Relaxed structures from a DFT study of H2S adsorbed on bare α-Al2O3(1-102)

They can include metastable forms and reference structures, such as a clean host or a free molecule. Learned potentials proposed many of the starting structures, and made any amorphous part.

A slab (Al60H2O90S), relaxed in r2SCAN+rVV10 with the first 50 atoms held:
153
Lattice="10.7983 0 0 0.6738 11.2722 0 0 0 26" pbc="T T F"
O 1.942 0.214 5
O 6.597 0.615 5
O 8.556 2.468 5
O 2.412 2.869 5
O 4.371 4.723 5
O 9.026 5.123 5
O 10.985 6.977 5
O 4.841 7.378 5
O 6.8 9.231 5
O 0.657 9.632 5
Al 8.32 0.701 5.405
Al 1.066 1.7 5.405
Al 4.136 2.955 5.405
Al 7.68 3.955 5.405
Al 10.749 5.21 5.405
Al 3.495 6.209 5.405
Al 6.565 7.464 5.405
Al 10.109 8.464 5.405
Al 2.38 9.719 5.405
Al 5.924 10.718 5.405
O 10.227 0.906 5.92
O 4.373 1.151 5.92
O 6.042 3.16 5.92
O 10.987 3.405 5.92
O 1.858 5.415 5.92
O 6.802 5.66 5.92
O 8.472 7.669 5.92
O 2.618 7.914 5.92
O 4.287 9.924 5.92
O 9.231 10.169 5.92
Al 2.884 0.315 6.686
Al 6.163 1.457 6.686
Al 9.498 2.569 6.686
Al 1.978 3.712 6.686
Al 5.314 4.824 6.686
Al 8.592 5.966 6.686
Al 1.129 7.078 6.686
Al 4.408 8.221 6.686
Al 7.743 9.333 6.686
Al 11.021 10.475 6.686
O 7.975 1.323 7.135
O 1.775 1.754 7.135
O 3.791 3.577 7.135
O 8.389 4.008 7.135
O 10.404 5.831 7.135
O 4.204 6.263 7.135
O 6.22 8.086 7.135
O 10.818 8.517 7.135
O 2.035 10.34 7.135
O 6.633 10.772 7.135
O 5.486 1.723 8.412
O 10.095 2.15 8.414
O 1.304 3.982 8.412
O 5.911 4.405 8.411
O 7.916 6.234 8.411
O 1.723 6.663 8.414
O 3.729 8.488 8.412
O 8.335 8.915 8.407
O 10.347 10.744 8.409
O 4.153 11.169 8.414
Al 8.591 0.925 8.804
Al 1.107 2.051 8.806
Al 4.412 3.18 8.804
Al 7.72 4.303 8.805
Al 11.019 5.438 8.803
Al 3.534 6.564 8.803
Al 6.84 7.692 8.806
Al 10.139 8.818 8.796
Al 2.655 9.945 8.804
Al 5.965 11.071 8.805
O 7.097 0.094 9.496
O 1.235 0.344 9.506
O 2.914 2.348 9.498
O 7.848 2.595 9.5
O 9.526 4.605 9.496
O 3.664 4.856 9.496
O 5.339 6.86 9.497
O 10.276 7.114 9.502
O 1.155 9.118 9.502
O 6.089 9.363 9.494
Al 3.054 0.641 10.195
Al 6.348 1.76 10.199
Al 9.653 2.897 10.192
Al 2.17 4.026 10.184
Al 5.474 5.152 10.187
Al 8.773 6.28 10.191
Al 1.28 7.412 10.193
Al 4.601 8.532 10.194
Al 7.88 9.664 10.205
Al 11.215 10.783 10.19
O 4.859 0.532 10.591
O 9.464 0.963 10.588
O 0.667 2.803 10.579
O 5.275 3.223 10.58
O 7.28 5.052 10.58
O 1.086 5.485 10.583
O 3.09 7.308 10.584
O 7.704 7.736 10.582
O 9.701 9.57 10.559
O 3.515 9.985 10.584
O 2.364 0.934 11.857
O 6.974 1.365 11.861
O 8.981 3.201 11.856
O 2.785 3.628 11.855
O 4.807 5.445 11.855
O 9.402 5.876 11.857
O 0.601 7.732 11.872
O 5.206 8.138 11.865
O 7.252 9.934 11.88
O 1.019 10.346 11.892
Al 5.499 0.072 12.333
Al 8.765 1.222 12.309
Al 1.276 2.392 12.298
Al 4.603 3.487 12.308
Al 7.87 4.639 12.307
Al 0.397 5.72 12.296
Al 3.714 6.884 12.291
Al 7.056 8.072 12.336
Al 10.232 9.154 12.25
Al 2.853 10.253 12.309
O 10.579 1.572 13.052
O 4.717 1.792 13.066
O 6.39 3.799 13.075
O 0.537 4.046 13.076
O 2.205 6.048 13.051
O 7.15 6.31 13.076
O 8.843 8.283 13.077
O 2.939 8.552 13.082
O 4.625 10.555 13.082
O 9.638 10.796 13.093
Al 0.683 11.091 13.549
Al 3.096 0.993 13.582
Al 6.616 1.991 13.594
Al 9.689 3.247 13.581
Al 2.446 4.242 13.59
Al 5.518 5.508 13.587
Al 9.05 6.5 13.589
Al 1.365 7.685 13.551
Al 4.862 8.748 13.597
O 6.371 0.242 13.998
O 8.351 2.07 13.983
O 2.208 2.477 13.986
O 4.165 4.339 13.989
O 8.823 4.735 13.992
O 10.787 6.592 13.997
O 4.613 6.981 13.987
O 6.566 8.829 14.015
Al 7.978 9.995 13.971
O 2.392 11.101 13.986
O 11.298 9.218 14.116
H 10.596 9.144 14.839
S 9.014 9.752 16.023
H 8.469 8.561 16.317

A slab (Al60H2O90S), relaxed in r2SCAN+rVV10 with the first 50 atoms held:
153
Lattice="10.7983 0 0 0.6738 11.2722 0 0 0 26" pbc="T T F"
O 1.942 0.214 5
O 6.597 0.615 5
O 8.556 2.468 5
O 2.412 2.869 5
O 4.371 4.723 5
O 9.026 5.123 5
O 10.985 6.977 5
O 4.841 7.378 5
O 6.8 9.231 5
O 0.657 9.632 5
Al 8.32 0.701 5.405
Al 1.066 1.7 5.405
Al 4.136 2.955 5.405
Al 7.68 3.955 5.405
Al 10.749 5.21 5.405
Al 3.495 6.209 5.405
Al 6.565 7.464 5.405
Al 10.109 8.464 5.405
Al 2.38 9.719 5.405
Al 5.924 10.718 5.405
O 10.227 0.906 5.92
O 4.373 1.151 5.92
O 6.042 3.16 5.92
O 10.987 3.405 5.92
O 1.858 5.415 5.92
O 6.802 5.66 5.92
O 8.472 7.669 5.92
O 2.618 7.914 5.92
O 4.287 9.924 5.92
O 9.231 10.169 5.92
Al 2.884 0.315 6.686
Al 6.163 1.457 6.686
Al 9.498 2.569 6.686
Al 1.978 3.712 6.686
Al 5.314 4.824 6.686
Al 8.592 5.966 6.686
Al 1.129 7.078 6.686
Al 4.408 8.221 6.686
Al 7.743 9.333 6.686
Al 11.021 10.475 6.686
O 7.975 1.323 7.135
O 1.775 1.754 7.135
O 3.791 3.577 7.135
O 8.389 4.008 7.135
O 10.404 5.831 7.135
O 4.204 6.263 7.135
O 6.22 8.086 7.135
O 10.818 8.517 7.135
O 2.035 10.34 7.135
O 6.633 10.772 7.135
O 5.489 1.726 8.409
O 10.093 2.151 8.414
O 1.301 3.977 8.412
O 5.911 4.405 8.414
O 7.917 6.236 8.412
O 1.726 6.66 8.411
O 3.732 8.488 8.411
O 8.337 8.917 8.414
O 10.343 10.742 8.412
O 4.151 11.17 8.407
Al 8.595 0.928 8.804
Al 1.107 2.053 8.805
Al 4.407 3.179 8.804
Al 7.721 4.305 8.806
Al 11.025 5.434 8.804
Al 3.536 6.558 8.805
Al 6.835 7.692 8.803
Al 10.148 8.818 8.803
Al 2.655 9.947 8.806
Al 5.954 11.073 8.796
O 7.095 0.1 9.502
O 1.231 0.345 9.494
O 2.912 2.348 9.497
O 7.849 2.598 9.507
O 9.527 4.603 9.498
O 3.664 4.849 9.5
O 5.342 6.859 9.496
O 10.278 7.11 9.496
O 1.155 9.114 9.498
O 6.092 9.368 9.502
Al 3.021 0.646 10.205
Al 6.357 1.765 10.19
Al 9.668 2.896 10.196
Al 2.163 4.014 10.2
Al 5.468 5.151 10.193
Al 8.783 6.28 10.184
Al 1.289 7.406 10.187
Al 4.589 8.535 10.191
Al 7.894 9.666 10.193
Al 11.215 10.787 10.194
O 4.843 0.553 10.559
O 9.455 0.967 10.585
O 0.674 2.786 10.592
O 5.28 3.218 10.589
O 7.281 5.058 10.58
O 1.09 5.477 10.58
O 3.096 7.307 10.58
O 7.7 7.739 10.583
O 9.703 9.562 10.584
O 3.52 9.99 10.583
O 2.394 0.916 11.88
O 6.959 1.328 11.893
O 8.978 3.188 11.858
O 2.79 3.619 11.862
O 4.797 5.455 11.856
O 9.399 5.882 11.855
O 0.623 7.7 11.855
O 5.217 8.131 11.857
O 7.215 9.986 11.873
O 1.022 10.393 11.865
Al 5.373 0.136 12.25
Al 8.793 1.236 12.31
Al 1.315 2.326 12.333
Al 4.581 3.476 12.309
Al 7.89 4.646 12.298
Al 0.418 5.742 12.308
Al 3.686 6.893 12.307
Al 7.011 7.975 12.296
Al 10.328 9.138 12.291
Al 2.872 10.327 12.337
O 10.565 1.537 13.082
O 4.781 1.778 13.093
O 6.395 3.826 13.053
O 0.532 4.046 13.067
O 2.205 6.054 13.075
O 7.152 6.3 13.076
O 8.82 8.302 13.051
O 2.966 8.565 13.077
O 4.659 10.537 13.078
O 9.553 10.807 13.082
Al 6.624 2.074 13.55
Al 9.71 3.248 13.582
Al 2.431 4.245 13.594
Al 5.504 5.501 13.581
Al 9.06 6.497 13.59
Al 1.333 7.763 13.587
Al 4.866 8.755 13.589
Al 7.98 9.939 13.551
Al 0.677 11.003 13.597
Al 3.12 0.977 13.973
O 8.332 2.083 13.986
O 2.186 2.496 13.998
O 4.166 4.325 13.983
O 8.822 4.731 13.986
O 10.779 6.593 13.989
O 4.639 6.99 13.992
O 6.602 8.847 13.998
O 11.227 9.236 13.987
O 2.381 11.083 14.015
O 6.44 0.199 14.118
H 5.741 0.119 14.841
S 4.15 0.728 16.026
H 4.26 10.816 16.314

A slab (Al60H2O90S), relaxed in r2SCAN+rVV10 with the first 50 atoms held:
153
Lattice="10.7983 0 0 0.6738 11.2722 0 0 0 26" pbc="T T F"
O 1.942 0.214 5
O 6.597 0.615 5
O 8.556 2.468 5
O 2.412 2.869 5
O 4.371 4.723 5
O 9.026 5.123 5
O 10.985 6.977 5
O 4.841 7.378 5
O 6.8 9.231 5
O 0.657 9.632 5
Al 8.32 0.701 5.405
Al 1.066 1.7 5.405
Al 4.136 2.955 5.405
Al 7.68 3.955 5.405
Al 10.749 5.21 5.405
Al 3.495 6.209 5.405
Al 6.565 7.464 5.405
Al 10.109 8.464 5.405
Al 2.38 9.719 5.405
Al 5.924 10.718 5.405
O 10.227 0.906 5.92
O 4.373 1.151 5.92
O 6.042 3.16 5.92
O 10.987 3.405 5.92
O 1.858 5.415 5.92
O 6.802 5.66 5.92
O 8.472 7.669 5.92
O 2.618 7.914 5.92
O 4.287 9.924 5.92
O 9.231 10.169 5.92
Al 2.884 0.315 6.686
Al 6.163 1.457 6.686
Al 9.498 2.569 6.686
Al 1.978 3.712 6.686
Al 5.314 4.824 6.686
Al 8.592 5.966 6.686
Al 1.129 7.078 6.686
Al 4.408 8.221 6.686
Al 7.743 9.333 6.686
Al 11.021 10.475 6.686
O 7.975 1.323 7.135
O 1.775 1.754 7.135
O 3.791 3.577 7.135
O 8.389 4.008 7.135
O 10.404 5.831 7.135
O 4.204 6.263 7.135
O 6.22 8.086 7.135
O 10.818 8.517 7.135
O 2.035 10.34 7.135
O 6.633 10.772 7.135
O 5.486 1.724 8.413
O 10.095 2.151 8.412
O 1.301 3.979 8.414
O 5.91 4.407 8.41
O 7.916 6.236 8.412
O 1.722 6.66 8.413
O 3.732 8.486 8.407
O 8.34 8.915 8.414
O 10.347 10.742 8.414
O 4.153 11.172 8.408
Al 8.592 0.923 8.804
Al 1.105 2.054 8.803
Al 4.41 3.185 8.804
Al 7.719 4.309 8.805
Al 11.019 5.438 8.806
Al 3.533 6.565 8.806
Al 6.838 7.691 8.805
Al 10.148 8.815 8.804
Al 2.658 9.938 8.796
Al 5.961 11.067 8.803
O 7.094 0.092 9.5
O 1.237 0.347 9.502
O 2.911 2.35 9.504
O 7.85 2.598 9.498
O 9.524 4.605 9.497
O 3.662 4.855 9.496
O 5.341 6.857 9.493
O 10.275 7.111 9.5
O 1.159 9.116 9.503
O 6.091 9.363 9.496
Al 3.034 0.646 10.188
Al 6.349 1.767 10.187
Al 9.655 2.901 10.185
Al 2.167 4.029 10.191
Al 5.47 5.158 10.192
Al 8.773 6.286 10.197
Al 1.29 7.403 10.195
Al 4.607 8.518 10.203
Al 7.893 9.652 10.198
Al 11.216 10.783 10.194
O 4.84 0.544 10.584
O 9.463 0.967 10.583
O 0.665 2.797 10.585
O 5.275 3.226 10.575
O 7.28 5.052 10.581
O 1.085 5.478 10.586
O 3.093 7.311 10.584
O 7.689 7.738 10.592
O 9.712 9.563 10.587
O 3.526 9.986 10.556
O 2.338 0.911 11.89
O 6.971 1.372 11.851
O 8.991 3.192 11.86
O 2.782 3.618 11.858
O 4.802 5.448 11.86
O 9.397 5.88 11.86
O 0.608 7.704 11.86
O 5.176 8.146 11.877
O 7.217 9.96 11.861
O 1.06 10.395 11.874
Al 2.889 10.199 12.249
Al 5.437 0.106 12.304
Al 8.771 1.251 12.291
Al 1.256 2.39 12.31
Al 4.605 3.516 12.294
Al 7.876 4.641 12.306
Al 0.412 5.746 12.315
Al 3.732 6.951 12.337
Al 6.942 8.014 12.332
Al 10.284 9.111 12.3
O 4.737 1.809 13.048
O 10.581 1.53 13.08
O 6.396 3.798 13.068
O 0.534 4.037 13.082
O 2.206 6.058 13.077
O 7.143 6.3 13.076
O 8.811 8.312 13.075
O 2.925 8.563 13.089
O 4.585 10.609 13.079
O 9.568 10.81 13.056
Al 3.147 1.037 13.545
Al 6.624 1.996 13.576
Al 9.688 3.254 13.595
Al 2.449 4.258 13.587
Al 5.512 5.495 13.594
Al 9.037 6.513 13.586
Al 1.319 7.752 13.595
Al 7.929 10.002 13.59
Al 11.399 11.005 13.552
O 6.379 0.228 13.985
O 8.349 2.074 13.986
O 2.216 2.47 13.987
O 4.17 4.316 13.989
O 8.815 4.738 13.992
O 10.765 6.594 13.991
O 4.635 6.96 14.005
Al 4.823 8.78 13.97
O 6.605 8.843 14.002
O 11.243 9.256 13.999
O 2.357 11.131 14.116
H 2.686 10.514 14.845
S 3.989 9.426 16.026
H 4.881 10.417 16.203

A slab (Al60H2O90S), relaxed in r2SCAN+rVV10 with the first 50 atoms held:
153
Lattice="10.7983 0 0 0.6738 11.2722 0 0 0 26" pbc="T T F"
O 1.942 0.214 5
O 6.597 0.615 5
O 8.556 2.468 5
O 2.412 2.869 5
O 4.371 4.723 5
O 9.026 5.123 5
O 10.985 6.977 5
O 4.841 7.378 5
O 6.8 9.231 5
O 0.657 9.632 5
Al 8.32 0.701 5.405
Al 1.066 1.7 5.405
Al 4.136 2.955 5.405
Al 7.68 3.955 5.405
Al 10.749 5.21 5.405
Al 3.495 6.209 5.405
Al 6.565 7.464 5.405
Al 10.109 8.464 5.405
Al 2.38 9.719 5.405
Al 5.924 10.718 5.405
O 10.227 0.906 5.92
O 4.373 1.151 5.92
O 6.042 3.16 5.92
O 10.987 3.405 5.92
O 1.858 5.415 5.92
O 6.802 5.66 5.92
O 8.472 7.669 5.92
O 2.618 7.914 5.92
O 4.287 9.924 5.92
O 9.231 10.169 5.92
Al 2.884 0.315 6.686
Al 6.163 1.457 6.686
Al 9.498 2.569 6.686
Al 1.978 3.712 6.686
Al 5.314 4.824 6.686
Al 8.592 5.966 6.686
Al 1.129 7.078 6.686
Al 4.408 8.221 6.686
Al 7.743 9.333 6.686
Al 11.021 10.475 6.686
O 7.975 1.323 7.135
O 1.775 1.754 7.135
O 3.791 3.577 7.135
O 8.389 4.008 7.135
O 10.404 5.831 7.135
O 4.204 6.263 7.135
O 6.22 8.086 7.135
O 10.818 8.517 7.135
O 2.035 10.34 7.135
O 6.633 10.772 7.135
O 5.487 1.725 8.411
O 10.096 2.151 8.412
O 1.302 3.978 8.413
O 5.91 4.407 8.411
O 7.916 6.234 8.412
O 1.725 6.66 8.412
O 3.731 8.488 8.412
O 8.338 8.915 8.412
O 10.345 10.743 8.412
O 4.152 11.17 8.412
Al 8.594 0.927 8.803
Al 1.108 2.051 8.806
Al 4.407 3.18 8.804
Al 7.719 4.306 8.804
Al 11.023 5.435 8.804
Al 3.534 6.561 8.804
Al 6.836 7.691 8.804
Al 10.147 8.816 8.803
Al 2.655 9.948 8.806
Al 5.959 11.07 8.803
O 7.096 0.096 9.495
O 1.235 0.346 9.504
O 2.913 2.348 9.502
O 7.849 2.599 9.497
O 9.526 4.604 9.498
O 3.662 4.853 9.498
O 5.34 6.858 9.497
O 10.277 7.109 9.497
O 1.156 9.114 9.497
O 6.091 9.363 9.498
Al 3.038 0.644 10.208
Al 6.353 1.766 10.187
Al 9.659 2.897 10.19
Al 2.165 4.02 10.194
Al 5.468 5.151 10.189
Al 8.78 6.278 10.188
Al 1.285 7.408 10.189
Al 4.593 8.533 10.191
Al 7.896 9.663 10.191
Al 11.211 10.784 10.192
O 4.85 0.544 10.578
O 9.46 0.969 10.581
O 0.67 2.793 10.588
O 5.276 3.225 10.579
O 7.278 5.054 10.582
O 1.088 5.479 10.582
O 3.093 7.307 10.582
O 7.702 7.735 10.583
O 9.705 9.562 10.583
O 3.517 9.989 10.584
O 2.386 0.932 11.891
O 6.976 1.366 11.854
O 8.983 3.196 11.857
O 2.787 3.626 11.861
O 4.795 5.447 11.86
O 9.396 5.883 11.859
O 0.612 7.703 11.858
O 5.214 8.129 11.859
O 7.223 9.963 11.862
O 1.027 10.389 11.862
Al 5.425 0.127 12.304
Al 8.786 1.236 12.303
Al 1.278 2.362 12.319
Al 4.594 3.485 12.302
Al 7.875 4.638 12.305
Al 0.41 5.745 12.306
Al 3.686 6.89 12.306
Al 7.025 7.999 12.307
Al 10.299 9.141 12.305
Al 2.849 10.277 12.32
O 10.568 1.542 13.074
O 4.729 1.794 13.055
O 6.387 3.803 13.069
O 0.529 4.047 13.068
O 2.201 6.053 13.073
O 7.145 6.299 13.074
O 8.811 8.307 13.071
O 2.959 8.554 13.076
O 4.629 10.544 13.065
O 9.569 10.808 13.075
Al 6.627 1.999 13.561
Al 9.696 3.251 13.58
Al 2.436 4.251 13.582
Al 5.507 5.502 13.582
Al 9.052 6.504 13.587
Al 1.323 7.761 13.584
Al 4.866 8.754 13.582
Al 7.931 10.017 13.585
Al 0.674 11.007 13.584
Al 3.107 0.988 13.707
O 6.381 0.234 14.006
O 8.344 2.084 13.992
O 2.189 2.494 14.001
O 4.163 4.329 14.002
O 8.818 4.736 13.994
O 10.775 6.59 13.995
O 4.632 6.987 13.995
O 6.589 8.846 13.999
O 11.235 9.24 13.994
O 2.386 11.091 14.011
S 3.978 0.598 16.011
H 4.709 1.714 16.172
H 2.894 1.165 16.573

A slab (Al60H2O90S), relaxed in r2SCAN+rVV10 with the first 50 atoms held:
153
Lattice="10.7983 0 0 0.6738 11.2722 0 0 0 26" pbc="T T F"
O 1.942 0.214 5
O 6.597 0.615 5
O 8.556 2.468 5
O 2.412 2.869 5
O 4.371 4.723 5
O 9.026 5.123 5
O 10.985 6.977 5
O 4.841 7.378 5
O 6.8 9.231 5
O 0.657 9.632 5
Al 8.32 0.701 5.405
Al 1.066 1.7 5.405
Al 4.136 2.955 5.405
Al 7.68 3.955 5.405
Al 10.749 5.21 5.405
Al 3.495 6.209 5.405
Al 6.565 7.464 5.405
Al 10.109 8.464 5.405
Al 2.38 9.719 5.405
Al 5.924 10.718 5.405
O 10.227 0.906 5.92
O 4.373 1.151 5.92
O 6.042 3.16 5.92
O 10.987 3.405 5.92
O 1.858 5.415 5.92
O 6.802 5.66 5.92
O 8.472 7.669 5.92
O 2.618 7.914 5.92
O 4.287 9.924 5.92
O 9.231 10.169 5.92
Al 2.884 0.315 6.686
Al 6.163 1.457 6.686
Al 9.498 2.569 6.686
Al 1.978 3.712 6.686
Al 5.314 4.824 6.686
Al 8.592 5.966 6.686
Al 1.129 7.078 6.686
Al 4.408 8.221 6.686
Al 7.743 9.333 6.686
Al 11.021 10.475 6.686
O 7.975 1.323 7.135
O 1.775 1.754 7.135
O 3.791 3.577 7.135
O 8.389 4.008 7.135
O 10.404 5.831 7.135
O 4.204 6.263 7.135
O 6.22 8.086 7.135
O 10.818 8.517 7.135
O 2.035 10.34 7.135
O 6.633 10.772 7.135
O 5.487 1.725 8.411
O 10.096 2.151 8.412
O 1.302 3.978 8.413
O 5.91 4.407 8.411
O 7.915 6.234 8.412
O 1.725 6.66 8.412
O 3.731 8.488 8.413
O 8.338 8.915 8.412
O 10.345 10.743 8.412
O 4.152 11.169 8.412
Al 8.594 0.927 8.803
Al 1.108 2.05 8.805
Al 4.408 3.18 8.803
Al 7.719 4.306 8.803
Al 11.023 5.436 8.803
Al 3.534 6.561 8.803
Al 6.836 7.691 8.804
Al 10.147 8.816 8.803
Al 2.655 9.948 8.806
Al 5.959 11.07 8.803
O 7.096 0.095 9.495
O 1.236 0.346 9.504
O 2.913 2.348 9.502
O 7.849 2.599 9.496
O 9.526 4.605 9.497
O 3.662 4.853 9.498
O 5.34 6.858 9.498
O 10.277 7.109 9.497
O 1.156 9.114 9.497
O 6.091 9.363 9.498
Al 3.038 0.644 10.208
Al 6.353 1.766 10.186
Al 9.659 2.897 10.189
Al 2.165 4.02 10.193
Al 5.468 5.151 10.19
Al 8.78 6.279 10.187
Al 1.285 7.408 10.188
Al 4.593 8.533 10.192
Al 7.895 9.663 10.191
Al 11.211 10.784 10.191
O 4.851 0.543 10.579
O 9.46 0.969 10.58
O 0.67 2.793 10.587
O 5.276 3.225 10.579
O 7.278 5.054 10.582
O 1.088 5.479 10.581
O 3.093 7.307 10.583
O 7.701 7.735 10.582
O 9.705 9.562 10.583
O 3.517 9.989 10.585
O 2.386 0.932 11.891
O 6.977 1.368 11.852
O 8.983 3.198 11.856
O 2.788 3.627 11.86
O 4.794 5.446 11.862
O 9.395 5.883 11.858
O 0.612 7.703 11.858
O 5.214 8.129 11.86
O 7.222 9.962 11.862
O 1.026 10.389 11.861
Al 5.425 0.128 12.306
Al 8.787 1.237 12.302
Al 1.277 2.361 12.318
Al 4.594 3.484 12.301
Al 7.875 4.638 12.304
Al 0.41 5.746 12.304
Al 3.686 6.891 12.306
Al 7.025 8 12.307
Al 10.299 9.14 12.305
Al 2.848 10.277 12.321
O 10.568 1.543 13.072
O 4.729 1.794 13.053
O 6.387 3.804 13.07
O 0.529 4.048 13.066
O 2.201 6.053 13.072
O 7.145 6.299 13.074
O 8.81 8.307 13.071
O 2.959 8.554 13.076
O 4.629 10.547 13.073
O 9.569 10.808 13.073
Al 6.629 1.999 13.559
Al 9.697 3.252 13.578
Al 2.434 4.252 13.579
Al 5.507 5.502 13.583
Al 9.052 6.504 13.586
Al 1.323 7.761 13.584
Al 4.866 8.755 13.584
Al 7.931 10.017 13.584
Al 0.673 11.007 13.583
Al 3.103 0.984 13.709
O 6.383 0.235 14.002
O 8.346 2.084 13.99
O 2.186 2.495 13.997
O 4.162 4.326 14.007
O 8.817 4.737 13.993
O 10.775 6.59 13.994
O 4.632 6.987 13.996
O 6.589 8.846 13.999
O 11.234 9.24 13.993
O 2.383 11.09 14.011
S 4 0.796 16.032
H 4.506 2.044 15.99
H 2.838 1.249 16.541
